Relaxed point defects in Ba2WO5 (Pnma)

Each is one defect in a periodic cell, named by the atoms that it adds and removes. Nearby atoms may have rearranged, and its site needn't be the most stable one. Unless it was free, the lattice is the bulk crystal's, which may come from another functional.

O in place of one W atom (Ba32O81W15, charge -4), loosely relaxed in r2SCAN:
128
Lattice="-7.4207 -11.4725 0 7.4207 -11.4725 0 -7.4207 0 11.5354" pbc="T T T"
O -0.012 -14.366 0.014
O -0.031 -11.491 0.004
W 1.296 -18.64 0.743
W -6.09 -12.918 0.737
W 1.306 -7.163 0.73
W 1.316 -12.934 0.765
Ba -2.439 -18.677 0.969
Ba -2.401 -12.909 1.023
Ba 5.021 -12.898 1.01
O 5.282 -10.047 0.97
Ba -2.412 -7.176 1.014
O -2.044 -15.809 1.078
O -2.087 -10.042 1.082
O -2.043 -4.274 1.103
O 2.384 -17.267 1.299
O -5.018 -14.316 1.259
O 2.398 -14.303 1.339
O -4.989 -11.56 1.297
O 2.382 -11.541 1.311
O 2.366 -8.552 1.286
O -5.051 -8.541 1.314
O 2.403 -5.797 1.281
O 0.155 -18.636 2.207
O -7.186 -12.906 2.241
O 0.192 -12.929 2.248
O 0.179 -7.138 2.217
Ba -7.314 -10.036 2.419
Ba 0.165 -15.817 2.531
Ba 0.144 -10.04 2.461
Ba 0.173 -4.265 2.509
Ba -3.56 -15.789 3.305
Ba 3.835 -10.049 3.305
Ba -3.544 -4.298 3.335
O -3.599 -18.66 3.487
O -3.479 -13.011 3.467
O 3.86 -12.893 3.52
Ba -3.711 -10.037 3.489
O -3.437 -7.099 3.463
O -1.4 -20.046 4.342
O -8.829 -11.46 4.324
O -1.362 -17.316 4.376
O -1.312 -14.406 4.356
O -1.222 -11.565 4.367
O -1.179 -8.501 4.41
O -1.304 -5.684 4.407
O -1.283 -2.727 4.377
O -6.007 -10.093 4.481
O 1.621 -10.034 4.685
O -5.802 -15.789 4.76
Ba 1.308 -12.909 4.831
Ba 1.298 -7.153 4.81
O -5.766 -4.18 4.788
Ba -5.962 -12.717 4.919
Ba -5.994 -7.322 4.917
W -2.435 -18.686 4.978
W -2.321 -12.91 4.957
W -2.321 -7.186 4.982
W -2.374 -1.389 4.99
O -3.78 -20.077 5.747
O -3.751 -17.251 5.738
O -3.528 -11.737 5.744
O -3.52 -8.434 5.713
O -3.678 -14.468 5.762
O 3.639 -11.468 5.778
O -3.747 -5.66 5.75
O -3.598 -2.812 5.784
W -5.054 -21.51 6.507
W -4.986 -15.778 6.529
Ba -7.912 -9.959 6.525
Ba -1.24 -15.813 6.634
W -4.947 -4.269 6.568
O -1.719 -18.656 6.747
Ba -8.665 -15.751 6.672
O -1.478 -13.068 6.718
O -8.969 -12.787 6.744
Ba -1.398 -10.063 6.693
O -1.575 -7.029 6.77
O -6.161 -20.122 7.052
O -6.076 -17.158 7.141
O -6.066 -14.414 7.143
O 1.222 -11.375 7.055
O -6.304 -8.103 7.232
O -6.132 -5.463 7.211
O -5.923 -2.794 7.182
O -5.852 -11.673 7.527
O -5.203 -10.298 7.64
O -3.849 -15.851 8.028
O -3.773 -4.272 8.022
O -11.442 -10.031 8.056
Ba -4.015 -7.373 8.097
Ba -3.889 -18.694 8.21
Ba -3.745 -13.011 8.232
Ba -11.218 -12.827 8.215
O -3.85 -10.333 8.208
Ba -7.627 -18.634 9.02
Ba -0.12 -12.919 9.024
Ba -7.668 -7.153 9.035
Ba -7.604 -12.921 9.107
O -0.226 -10.038 9.236
O -7.676 -15.771 9.285
O -7.727 -10.071 9.299
O -7.72 -4.249 9.274
O -2.441 -8.701 10.139
O -2.355 -11.479 10.19
O -9.864 -17.163 10.257
O -9.86 -14.406 10.271
O -2.472 -14.399 10.307
O -9.901 -11.424 10.278
O -9.914 -8.672 10.258
O -9.89 -5.661 10.291
O -5.401 -18.655 10.469
Ba -5.049 -15.785 10.523
O -5.378 -12.958 10.507
O -12.786 -12.904 10.455
Ba -5.141 -10.082 10.484
O -5.418 -7.158 10.471
Ba -5.043 -4.318 10.453
Ba -12.487 -10.041 10.567
W -1.347 -10.052 10.736
W -8.775 -15.793 10.802
W -8.816 -10.036 10.799
W -8.777 -4.299 10.814
O -7.406 -22.927 11.515
O -7.468 -20.072 11.492
O -7.43 -17.21 11.507
O -7.477 -8.593 11.525
O -7.436 -5.687 11.526
O -7.441 -2.839 11.521

O in place of one W atom (Ba32O81W15, charge -6), loosely relaxed in r2SCAN:
128
Lattice="-7.4207 -11.4725 0 7.4207 -11.4725 0 -7.4207 0 11.5354" pbc="T T T"
O -0.095 -11.494 0.019
O -0.095 -8.583 0.019
W 1.276 -18.661 0.699
W 1.29 -12.951 0.736
W -6.142 -12.888 0.701
W 1.292 -7.128 0.735
Ba -2.426 -12.918 1.013
O 5.294 -10.039 0.978
Ba -2.426 -7.159 1.016
Ba -2.386 -18.639 1.062
O -2.063 -15.771 1.087
Ba 5.037 -12.91 1.062
O -2.119 -10.039 1.098
O -2.063 -4.307 1.089
O 2.366 -17.241 1.196
O -5.055 -14.311 1.199
O -5.002 -11.557 1.246
O -5.006 -8.521 1.245
O 2.409 -14.295 1.293
O 2.323 -11.538 1.316
O 2.325 -8.541 1.316
O 2.411 -5.784 1.29
O 0.242 -18.608 2.248
O 0.176 -12.994 2.228
O -7.176 -12.939 2.249
O 0.177 -7.082 2.227
Ba -7.323 -10.038 2.368
Ba 0.141 -10.04 2.416
Ba 0.168 -15.829 2.496
Ba 0.169 -4.249 2.495
Ba -3.604 -15.768 3.296
Ba 3.809 -10.041 3.273
Ba -3.605 -4.31 3.296
O -3.528 -13.031 3.44
Ba -3.73 -10.038 3.443
O -3.53 -7.045 3.44
O -3.636 -18.682 3.515
O 3.786 -12.867 3.513
O -1.232 -11.617 4.227
O -1.237 -8.462 4.223
O -1.426 -20.056 4.303
O -1.357 -17.325 4.323
O -1.373 -14.436 4.325
O -8.848 -11.493 4.302
O -1.375 -5.641 4.324
O -1.352 -2.753 4.323
O -6.001 -10.038 4.447
O 1.554 -10.038 4.72
O -5.818 -15.856 4.768
O 1.601 -15.697 4.771
Ba 1.297 -12.931 4.825
Ba 1.294 -7.149 4.827
W -2.351 -12.905 4.91
W -2.352 -7.173 4.908
W -2.416 -18.672 4.964
Ba -6.005 -12.702 4.99
Ba -6.007 -7.376 4.986
W -2.415 -1.408 4.961
O -3.699 -17.255 5.728
O -3.504 -11.654 5.669
O -3.505 -8.423 5.67
O -3.696 -2.821 5.725
O -3.781 -20.101 5.753
O -3.75 -14.421 5.759
O 3.637 -11.449 5.753
O -3.751 -5.657 5.76
Ba -1.026 -10.037 6.416
W -4.961 -21.512 6.519
W -4.988 -15.781 6.545
W -4.987 -4.298 6.548
Ba -8.693 -15.768 6.635
Ba -1.274 -15.783 6.635
O -1.488 -13.054 6.64
Ba -7.768 -10.043 6.581
O -1.49 -7.024 6.64
O -1.668 -18.675 6.715
O -9.091 -12.872 6.714
O -6.119 -20.152 7.096
O 1.3 -11.397 7.096
O -6.005 -17.238 7.153
O -6.159 -14.558 7.181
O -6.154 -5.519 7.189
O -6.002 -2.84 7.153
O -6.177 -11.83 7.364
O -6.181 -8.249 7.361
O -3.822 -15.847 8.005
O -3.817 -4.226 8.004
Ba -3.905 -12.617 8.121
O -11.39 -10.039 8.078
Ba -3.908 -7.468 8.12
Ba -3.866 -18.678 8.217
Ba -11.286 -12.872 8.219
O -3.831 -10.042 8.438
O -2.377 -10.037 8.51
Ba -7.666 -18.659 9.007
Ba -7.636 -12.907 9.025
Ba -0.248 -12.889 9.009
Ba -7.638 -7.173 9.025
O -7.743 -15.82 9.255
O -7.77 -10.04 9.334
O -7.745 -4.254 9.255
O -0.16 -10.035 9.392
O -9.938 -17.139 10.281
O -9.892 -14.401 10.274
O -2.519 -14.411 10.285
O -9.963 -11.412 10.278
O -9.962 -8.665 10.28
O -9.893 -5.676 10.275
O -5.435 -18.613 10.399
O -12.855 -12.94 10.4
O -2.513 -11.559 10.412
O -2.52 -8.519 10.413
Ba -5.069 -15.759 10.451
O -5.434 -12.92 10.483
Ba -12.537 -10.039 10.539
Ba -5.264 -10.04 10.542
O -5.436 -7.159 10.482
Ba -5.069 -4.318 10.452
W -1.541 -10.037 10.638
W -8.809 -15.798 10.792
W -8.875 -10.04 10.815
W -8.809 -4.278 10.793
O -7.455 -20.008 11.52
O -7.496 -17.206 11.512
O -7.431 -14.381 11.512
O -7.431 -5.696 11.51
O -7.497 -2.871 11.514
O -7.448 -0.066 11.52

O in place of one W atom (Ba32O81W15, charge -1, atomic moments summing to 0.8 μB), loosely relaxed in r2SCAN:
128
Lattice="-7.4207 -11.4725 0 7.4207 -11.4725 0 -7.4207 0 11.5354" pbc="T T T"
O 0.003 -14.349 0.01
O -0.023 -11.487 0.039
O -0.021 -8.599 0.037
O 0.002 -5.735 0.01
W 1.314 -18.643 0.754
W -6.107 -12.913 0.754
W 1.305 -12.941 0.792
W 1.305 -7.142 0.792
Ba -2.444 -18.661 0.928
Ba 4.976 -12.895 0.928
O 5.28 -10.042 0.943
O -2.057 -15.798 1.028
Ba -2.399 -12.931 0.988
Ba -2.399 -7.153 0.987
O -2.058 -4.284 1.027
O -2.074 -10.041 1.095
O 2.384 -17.273 1.325
O -5.038 -14.283 1.325
O 2.399 -14.307 1.345
O -5.055 -11.524 1.325
O -5.056 -8.56 1.325
O 2.398 -5.776 1.345
O 2.371 -11.556 1.382
O 2.372 -8.526 1.381
O 0.162 -18.668 2.222
O -7.259 -12.887 2.222
O 0.178 -12.948 2.27
O 0.178 -7.137 2.269
Ba -7.357 -10.042 2.371
Ba 0.147 -15.811 2.517
Ba 0.172 -10.041 2.495
Ba 0.146 -4.272 2.516
Ba -3.535 -15.779 3.308
Ba 3.864 -10.042 3.318
Ba -3.535 -4.304 3.307
Ba -3.564 -10.042 3.365
O -3.5 -18.651 3.506
O -3.456 -12.971 3.46
O 3.922 -12.902 3.506
O -3.455 -7.11 3.459
O -1.329 -20.046 4.421
O -1.272 -17.305 4.435
O -1.304 -14.361 4.424
O -8.749 -11.509 4.423
O -1.238 -11.539 4.42
O -5.967 -10.043 4.435
O -1.238 -8.544 4.42
O -1.302 -5.722 4.425
O -1.271 -2.778 4.436
O 1.653 -10.039 4.741
O -5.763 -15.799 4.755
Ba 1.305 -12.939 4.829
Ba -6.051 -12.792 4.837
Ba -6.052 -7.294 4.839
Ba 1.304 -7.142 4.829
O -5.762 -4.282 4.755
W -2.382 -18.648 5.004
W -2.35 -12.891 4.982
W -2.35 -7.191 4.981
W -2.381 -1.435 5.005
O -3.686 -14.444 5.745
O -3.618 -11.696 5.734
O -3.619 -8.385 5.732
O -3.686 -5.637 5.744
O -3.712 -22.937 5.772
O -3.71 -20.089 5.772
O -3.671 -17.26 5.779
O -3.67 -2.822 5.78
W -5.028 -21.514 6.534
W -4.988 -15.727 6.535
W -4.988 -4.356 6.535
Ba -8.687 -15.772 6.709
Ba -1.267 -15.785 6.708
Ba -8.745 -10.041 6.731
Ba -1.405 -10.041 6.709
O -1.571 -13 6.781
O -9.02 -12.861 6.806
O -9.02 -7.22 6.804
O -1.571 -7.084 6.78
O -6.1 -20.135 7.111
O -6.059 -17.121 7.128
O -6.055 -14.333 7.111
O 1.318 -11.418 7.11
O -5.321 -10.046 7.078
O -6.056 -5.749 7.111
O -6.058 -2.96 7.128
O -6.135 -11.246 7.257
O -6.142 -8.828 7.257
O -3.863 -15.783 8.027
O -11.311 -10.042 8.023
O -3.863 -4.3 8.027
O -4.289 -10.043 8.101
Ba -3.854 -18.628 8.222
Ba -11.275 -12.928 8.223
Ba -3.862 -12.859 8.186
Ba -3.864 -7.227 8.185
Ba -7.56 -18.627 9.02
Ba -0.139 -12.93 9.02
Ba -7.592 -12.901 9.118
Ba -7.591 -7.184 9.117
O -0.195 -10.042 9.216
O -7.596 -15.759 9.29
O -7.596 -4.326 9.29
O -7.648 -10.046 9.353
O -2.414 -11.404 10.079
O -2.413 -8.679 10.079
O -9.812 -17.159 10.182
O -9.808 -14.405 10.211
O -2.391 -14.395 10.181
O -9.855 -11.416 10.249
O -9.852 -8.666 10.246
O -9.81 -5.677 10.21
O -5.37 -18.658 10.495
Ba -5.014 -15.768 10.545
O -12.791 -12.899 10.494
O -5.358 -12.906 10.527
Ba -12.449 -10.042 10.539
O -5.358 -7.177 10.526
Ba -5.013 -4.315 10.544
Ba -5.099 -10.042 10.677
W -1.329 -10.042 10.689
W -8.736 -15.795 10.771
W -8.78 -10.042 10.822
W -8.737 -4.289 10.77
O -7.467 -20.091 11.489
O -7.425 -17.217 11.519
O -0.046 -11.466 11.489
O -7.425 -2.867 11.518

O in place of one W atom (Ba32O81W15, charge -3, atomic moments summing to 0.9 μB), loosely relaxed in r2SCAN:
128
Lattice="-7.4207 -11.4725 0 7.4207 -11.4725 0 -7.4207 0 11.5354" pbc="T T T"
O -0.003 -14.347 0.008
O -0.034 -11.486 0.02
O -0.045 -8.597 0.007
O -0.023 -5.709 0.015
W 1.301 -18.642 0.743
W -6.104 -12.913 0.743
W 1.306 -12.939 0.775
W 1.301 -7.149 0.765
O 5.246 -10.042 0.928
Ba -2.44 -18.674 0.958
Ba -2.408 -12.907 1.013
Ba 4.994 -12.885 0.973
Ba -2.417 -7.179 1.019
O -2.045 -15.791 1.059
O -2.094 -10.04 1.084
O -2.049 -4.261 1.08
O 2.388 -17.274 1.306
O -5.025 -14.294 1.285
O 2.401 -14.304 1.329
O -5.028 -11.542 1.309
O 2.374 -11.544 1.334
O -5.061 -8.549 1.316
O 2.366 -8.536 1.327
O 2.391 -5.781 1.317
O 0.155 -18.635 2.205
O -7.227 -12.908 2.226
O 0.172 -7.146 2.244
O 0.192 -12.937 2.26
Ba -7.349 -10.039 2.403
Ba 0.164 -15.82 2.534
Ba 0.132 -10.042 2.484
Ba 0.165 -4.256 2.526
Ba -3.555 -15.779 3.306
Ba 3.832 -10.05 3.304
Ba -3.543 -4.307 3.328
O -3.587 -18.645 3.499
O -3.461 -12.997 3.47
O 3.866 -12.927 3.519
Ba -3.702 -10.052 3.492
O -3.446 -7.123 3.475
O -1.406 -20.041 4.328
O -8.831 -11.482 4.332
O -1.34 -17.309 4.387
O -1.296 -14.405 4.377
O -1.216 -11.564 4.395
O -1.186 -8.514 4.431
O -1.307 -5.694 4.411
O -1.275 -2.745 4.41
O -6.022 -10.067 4.469
O 1.622 -10.044 4.714
O -5.782 -15.802 4.764
Ba 1.305 -12.924 4.846
Ba 1.3 -7.149 4.829
O -5.751 -4.193 4.77
Ba -5.996 -12.682 4.889
Ba -6 -7.407 4.899
W -2.425 -18.665 4.981
W -2.315 -12.918 4.966
W -2.323 -7.189 4.988
W -2.389 -1.413 4.994
O -3.76 -20.09 5.75
O -3.725 -5.662 5.741
O -3.715 -17.265 5.77
O -3.661 -14.477 5.752
O -3.534 -11.757 5.768
O 3.658 -11.478 5.768
O -3.532 -8.417 5.751
O -3.607 -2.828 5.812
W -5.027 -21.51 6.522
W -4.982 -15.747 6.532
Ba -8.194 -9.981 6.548
W -4.971 -4.327 6.551
Ba -8.673 -15.751 6.687
Ba -1.24 -15.812 6.662
O -1.487 -13.068 6.74
Ba -1.367 -10.065 6.701
O -1.659 -18.7 6.754
O -8.974 -12.773 6.757
O -1.561 -7.028 6.777
O -6.133 -20.131 7.082
O -6.064 -17.131 7.145
O -6.045 -14.363 7.134
O 1.274 -11.396 7.091
O -6.124 -5.612 7.128
O -5.127 -10.274 7.203
O -5.974 -2.886 7.179
O -6.244 -8.31 7.331
O -5.912 -11.455 7.445
O -3.85 -15.82 8.032
O -11.376 -10.036 8.044
O -3.825 -4.321 8.03
O -4.054 -10.203 8.149
Ba -3.873 -18.673 8.208
Ba -11.234 -12.863 8.215
Ba -3.779 -12.948 8.217
Ba -3.933 -7.302 8.158
Ba -7.592 -18.626 9.023
Ba -0.131 -12.93 9.024
Ba -7.591 -12.898 9.105
Ba -7.66 -7.165 9.104
O -0.209 -10.034 9.225
O -7.647 -15.755 9.282
O -7.707 -10.067 9.316
O -7.673 -4.304 9.287
O -2.385 -11.441 10.117
O -2.43 -8.683 10.093
O -9.844 -17.157 10.237
O -9.837 -14.399 10.242
O -2.431 -14.39 10.253
O -9.892 -11.421 10.269
O -9.892 -8.664 10.257
O -9.871 -5.662 10.276
O -5.39 -18.655 10.474
Ba -5.039 -15.78 10.526
O -12.789 -12.897 10.47
O -5.37 -12.925 10.508
O -5.403 -7.15 10.502
Ba -5.032 -4.313 10.496
Ba -5.145 -10.052 10.571
Ba -12.479 -10.04 10.552
W -1.349 -10.044 10.708
W -8.758 -15.788 10.789
W -8.81 -10.041 10.811
W -8.765 -4.292 10.806
O -7.48 -20.07 11.484
O -7.422 -17.198 11.506
O -0.025 -11.463 11.494
O -7.426 -2.855 11.513

O in place of one W atom (Ba32O81W15, charge -5, atomic moments summing to 0.8 μB), loosely relaxed in r2SCAN:
128
Lattice="-7.4207 -11.4725 0 7.4207 -11.4725 0 -7.4207 0 11.5354" pbc="T T T"
O -0.095 -11.493 0.012
O -0.095 -8.584 0.013
W 1.283 -18.659 0.7
W -6.138 -12.892 0.7
W 1.299 -12.944 0.736
W 1.3 -7.134 0.736
Ba -2.426 -12.918 1.021
O 5.295 -10.04 0.978
Ba -2.425 -7.159 1.022
Ba -2.385 -18.637 1.063
O -2.06 -15.774 1.081
Ba 5.035 -12.913 1.061
O -2.114 -10.038 1.111
O -2.061 -4.303 1.081
O 2.375 -17.246 1.201
O -5.047 -14.306 1.202
O -5.012 -11.551 1.243
O -5.014 -8.529 1.243
O 2.415 -14.292 1.283
O 2.339 -11.535 1.3
O 2.34 -8.543 1.301
O 2.416 -5.786 1.281
O 0.195 -12.976 2.234
O -7.174 -12.943 2.25
O 0.196 -7.101 2.234
O 0.248 -18.606 2.251
Ba -7.322 -10.04 2.348
Ba 0.149 -10.039 2.419
Ba 0.173 -15.821 2.492
Ba 0.173 -4.257 2.491
Ba -3.605 -15.76 3.291
Ba 3.798 -10.039 3.267
Ba -3.605 -4.317 3.29
O -3.536 -13.02 3.445
Ba -3.726 -10.04 3.445
O -3.537 -7.057 3.446
O -3.646 -18.664 3.52
O 3.775 -12.885 3.519
O -1.244 -11.602 4.232
O -1.244 -8.475 4.231
O -1.441 -20.044 4.281
O -1.354 -17.315 4.327
O -1.368 -14.424 4.319
O -8.863 -11.506 4.282
O -1.369 -5.653 4.318
O -1.353 -2.762 4.327
O -6.03 -10.038 4.45
O 1.558 -10.039 4.743
O -5.811 -15.837 4.779
Ba 1.293 -12.939 4.846
Ba 1.293 -7.138 4.846
O -5.811 -4.242 4.778
W -2.348 -12.9 4.911
W -2.349 -7.177 4.911
W -2.424 -18.655 4.958
Ba -6.008 -12.654 4.955
Ba -6.006 -7.424 4.953
W -2.425 -1.424 4.958
O -3.521 -11.671 5.682
O -3.521 -8.406 5.684
O -3.767 -20.103 5.753
O -3.689 -17.255 5.754
O -3.726 -14.423 5.751
O 3.653 -11.447 5.753
O -3.726 -5.653 5.751
O -3.689 -2.823 5.752
Ba -0.999 -10.039 6.427
W -4.941 -21.512 6.529
Ba -8.026 -10.041 6.536
Ba -8.679 -15.766 6.636
Ba -1.259 -15.786 6.637
W -4.984 -15.733 6.551
O -1.48 -13.044 6.644
O -1.479 -7.032 6.643
W -4.985 -4.346 6.55
O -1.639 -18.71 6.709
O -9.062 -12.84 6.709
O -6.088 -20.146 7.124
O 1.332 -11.404 7.125
O -6.019 -17.17 7.164
O -6.118 -14.448 7.168
O -6.116 -5.634 7.168
O -6.02 -2.909 7.163
O -6.176 -11.667 7.399
O -6.173 -8.412 7.4
O -3.821 -15.821 8.007
O -3.821 -4.256 8.006
Ba -3.877 -12.629 8.134
O -11.341 -10.039 8.068
Ba -3.874 -7.446 8.137
Ba -3.858 -18.661 8.219
Ba -11.28 -12.89 8.219
O -3.898 -10.038 8.375
O -2.459 -10.036 8.455
Ba -7.647 -18.65 9.02
Ba -0.227 -12.9 9.021
Ba -7.655 -12.89 9.063
Ba -7.657 -7.187 9.066
O -7.728 -15.794 9.255
O -7.811 -10.038 9.321
O -7.729 -4.284 9.255
O -0.204 -10.038 9.372
O -9.917 -17.144 10.267
O -9.883 -14.397 10.268
O -2.496 -14.406 10.267
O -9.973 -11.417 10.295
O -9.971 -8.659 10.295
O -9.883 -5.68 10.267
O -5.43 -18.613 10.402
O -12.85 -12.939 10.402
O -2.538 -11.548 10.4
O -2.54 -8.529 10.402
Ba -5.063 -15.754 10.46
O -5.439 -12.917 10.471
Ba -12.55 -10.039 10.52
Ba -5.288 -10.039 10.527
O -5.44 -7.16 10.471
Ba -5.065 -4.323 10.459
W -1.555 -10.038 10.648
W -8.8 -15.796 10.789
W -8.888 -10.038 10.823
W -8.8 -4.282 10.79
O -7.463 -20.002 11.509
O -7.484 -17.196 11.511
O -7.435 -14.369 11.517
O -0.041 -11.547 11.508
O -7.434 -5.708 11.517
O -7.484 -2.882 11.511

Ba in place of one O atom (Ba33O79W16, charge +2), loosely relaxed in r2SCAN:
128
Lattice="-7.4207 -11.4725 0 7.4207 -11.4725 0 -7.4207 0 11.5354" pbc="T T T"
O -0.001 -14.362 0.034
O 0 -5.723 0.036
O -0.014 -11.491 0.05
O -0.015 -8.597 0.05
W 1.299 -18.623 0.779
W -6.12 -12.936 0.778
W 1.284 -12.946 0.809
W 1.284 -7.141 0.812
Ba -2.48 -18.648 0.912
Ba 4.941 -12.911 0.913
O -2.075 -15.807 1.022
Ba -2.41 -12.901 1.027
O -2.081 -10.044 1.046
O 5.277 -10.043 0.999
Ba -2.41 -7.187 1.029
O -2.075 -4.279 1.024
O -5.088 -11.525 1.329
O -5.092 -8.564 1.329
O 2.373 -17.285 1.396
O -5.05 -14.277 1.395
O 2.374 -14.302 1.406
O 2.349 -11.559 1.412
O 2.348 -8.529 1.414
O 2.375 -5.786 1.409
O 0.104 -18.678 2.199
O -7.316 -12.877 2.198
O 0.145 -12.96 2.286
O 0.144 -7.127 2.287
Ba 0.152 -10.044 2.418
Ba 0.134 -15.78 2.495
Ba -7.295 -10.043 2.466
Ba 0.136 -4.304 2.494
Ba -3.5 -15.753 3.319
Ba -3.57 -10.044 3.303
Ba 3.882 -10.045 3.272
Ba -3.503 -4.331 3.317
O -3.455 -18.654 3.542
O 3.96 -12.911 3.545
O -3.593 -12.952 3.586
O -3.603 -7.147 3.595
O -1.44 -11.532 4.279
O -1.446 -8.555 4.278
O -1.21 -19.981 4.46
O -1.27 -17.215 4.454
O -8.638 -11.578 4.457
O -1.271 -2.873 4.452
O -1.307 -14.202 4.596
O -5.789 -10.065 4.559
O -1.309 -5.885 4.59
O -5.717 -15.761 4.706
Ba 1.43 -12.945 4.719
Ba 1.441 -7.143 4.714
O -5.716 -4.331 4.709
Ba -6.097 -12.954 4.759
O 1.699 -10.044 4.755
Ba -6.104 -7.125 4.759
W -2.296 -18.624 5.004
W -2.297 -1.464 5.003
W -2.463 -12.85 5.073
W -2.462 -7.231 5.073
O -3.559 -20.137 5.751
O -3.722 -17.236 5.772
O -3.883 -11.512 5.849
O -10.983 -11.428 5.753
O -3.721 -2.859 5.773
O -3.644 -14.364 5.872
O -3.897 -8.598 5.856
O -3.642 -5.735 5.874
Ba -0.403 -10.039 6.094
W -5.418 -10.033 6.438
W -5.047 -15.838 6.515
W -5.047 -4.248 6.519
W -4.709 -21.517 6.572
O -1.645 -18.597 6.813
Ba -8.718 -15.78 6.782
Ba -1.301 -15.776 6.781
O -9.066 -12.965 6.812
Ba -8.709 -10.042 6.779
O -1.693 -7.544 6.847
O -1.687 -12.557 6.852
O -6.165 -17.186 7.037
O -6.161 -2.9 7.043
O -5.842 -20.137 7.127
O -6.109 -14.442 7.072
O 1.576 -11.42 7.128
O -6.108 -5.644 7.075
O -6.244 -11.441 7.206
O -6.244 -8.634 7.219
Ba -2.735 -10.058 7.879
O -3.967 -15.841 8.056
O -11.112 -10.044 8.094
O -3.963 -4.251 8.056
Ba -3.841 -18.602 8.295
Ba -3.964 -13.164 8.272
Ba -11.262 -12.957 8.296
Ba -3.963 -6.933 8.274
Ba -7.574 -18.678 9.031
Ba -0.153 -12.882 9.032
Ba -7.595 -12.906 9.115
Ba -7.597 -7.178 9.117
O -0.302 -10.042 9.177
O -7.58 -15.758 9.304
O -7.581 -4.33 9.306
O -7.606 -10.045 9.355
O -2.466 -11.382 10.134
O -2.47 -8.709 10.129
O -9.799 -17.147 10.153
O -9.804 -14.397 10.221
O -2.38 -14.413 10.153
O -9.834 -11.429 10.236
O -9.833 -8.657 10.237
O -9.805 -5.69 10.225
O -5.387 -18.663 10.524
O -12.806 -12.898 10.524
Ba -5.031 -15.804 10.63
O -5.362 -12.931 10.561
Ba -12.432 -10.043 10.563
O -5.361 -7.156 10.564
Ba -5.03 -4.285 10.631
Ba -5.12 -10.042 10.723
W -8.733 -15.782 10.773
W -8.777 -10.043 10.796
W -1.276 -10.043 10.815
W -8.734 -4.305 10.774
O -7.488 -20.106 11.474
O -7.416 -17.215 11.53
O -0.062 -11.448 11.474
O -7.419 -2.868 11.53

Ba in place of one O atom (Ba33O79W16, charge +4), loosely relaxed in r2SCAN:
128
Lattice="-7.4207 -11.4725 0 7.4207 -11.4725 0 -7.4207 0 11.5354" pbc="T T T"
O 0.002 -14.359 0.028
O -0.011 -11.482 0.049
O 0.003 -5.73 0.027
O -0.011 -8.608 0.05
W 1.3 -18.608 0.781
W -6.122 -12.952 0.78
W 1.279 -12.95 0.831
W 1.282 -7.142 0.827
Ba -2.501 -18.62 0.9
Ba 4.921 -12.942 0.903
O -2.073 -15.805 0.996
Ba -2.408 -12.911 1.002
O 5.25 -10.043 0.99
Ba -2.406 -7.178 1.005
O -2.074 -4.286 0.999
O -2.103 -10.044 1.052
O -5.126 -8.58 1.349
O 2.372 -17.298 1.437
O -5.051 -14.265 1.435
O 2.356 -14.312 1.437
O -5.125 -11.511 1.351
O 2.36 -5.78 1.429
O 2.329 -11.565 1.462
O 2.332 -8.525 1.457
O 0.068 -18.713 2.166
O -7.353 -12.847 2.166
O 0.107 -12.974 2.279
O 0.112 -7.115 2.277
Ba -7.345 -10.043 2.397
Ba 0.124 -15.776 2.49
Ba 0.132 -10.045 2.45
Ba 0.125 -4.314 2.488
Ba -3.598 -10.044 3.197
Ba -3.502 -15.785 3.302
Ba 3.866 -10.046 3.28
Ba -3.505 -4.302 3.304
O -3.461 -18.634 3.538
O 3.96 -12.928 3.541
O -3.576 -12.931 3.611
O -3.592 -7.177 3.622
O -1.432 -11.536 4.285
O -1.431 -8.545 4.281
O -1.225 -19.988 4.426
O -8.65 -11.569 4.424
O -1.276 -17.223 4.463
O -1.272 -2.862 4.464
O -1.218 -14.215 4.615
O -1.233 -5.861 4.592
O -5.699 -15.745 4.693
Ba -6.121 -13.04 4.74
Ba 1.445 -12.901 4.692
Ba 1.45 -7.187 4.689
O -5.702 -4.34 4.7
O -6.251 -10.063 4.758
O 1.681 -10.042 4.782
Ba -6.131 -7.049 4.754
W -2.303 -18.648 4.994
W -2.396 -7.165 5.049
W -2.301 -1.44 4.995
W -2.397 -12.915 5.053
O -3.574 -20.127 5.744
O -10.997 -11.432 5.745
O -3.915 -11.341 5.715
O -3.904 -8.764 5.747
O -3.724 -17.217 5.782
O -3.72 -2.871 5.785
O -3.606 -14.313 5.872
O -3.611 -5.777 5.869
W -5.241 -10.044 6.218
Ba -0.488 -10.038 6.163
W -5.065 -15.881 6.51
W -5.064 -4.205 6.514
W -4.744 -21.517 6.581
O -1.611 -18.628 6.801
Ba -1.31 -15.83 6.816
Ba -8.729 -15.729 6.816
O -9.028 -12.927 6.802
O -1.806 -12.452 6.848
Ba -8.662 -10.041 6.754
O -1.797 -7.618 6.839
O -6.21 -17.197 7.005
O -6.093 -14.44 7.047
O -6.201 -2.885 7.015
O -6.094 -5.641 7.055
O -5.85 -20.138 7.166
O 1.569 -11.418 7.168
O -5.928 -8.713 7.301
O -5.857 -11.348 7.373
O -3.992 -15.866 8.053
Ba -2.855 -10.059 8.087
O -11.078 -10.043 8.061
O -3.983 -4.228 8.052
Ba -3.813 -18.63 8.303
Ba -3.941 -13.256 8.319
Ba -11.231 -12.93 8.303
Ba -3.944 -6.843 8.313
Ba -7.568 -18.679 9.02
Ba -0.149 -12.881 9.021
O -0.52 -10.047 9.047
Ba -7.546 -12.878 9.104
Ba -7.551 -7.207 9.101
O -7.537 -15.756 9.304
O -7.612 -10.042 9.333
O -7.541 -4.331 9.304
O -9.762 -17.138 10.132
O -2.343 -14.425 10.136
O -9.78 -14.389 10.185
O -9.823 -11.427 10.241
O -2.532 -11.402 10.191
O -9.823 -8.659 10.243
O -2.533 -8.693 10.183
O -9.781 -5.701 10.188
O -5.374 -18.685 10.541
O -12.795 -12.876 10.54
O -5.346 -12.932 10.598
Ba -12.369 -10.044 10.579
O -5.348 -7.162 10.591
Ba -5.019 -15.815 10.656
Ba -5.02 -4.275 10.651
W -8.712 -15.759 10.754
W -8.76 -10.043 10.798
Ba -5.142 -10.05 10.801
W -1.296 -10.044 10.833
W -8.713 -4.331 10.756
O -7.496 -20.142 11.409
O -0.073 -11.417 11.41
O -7.387 -17.22 11.526
O -7.388 -2.868 11.526
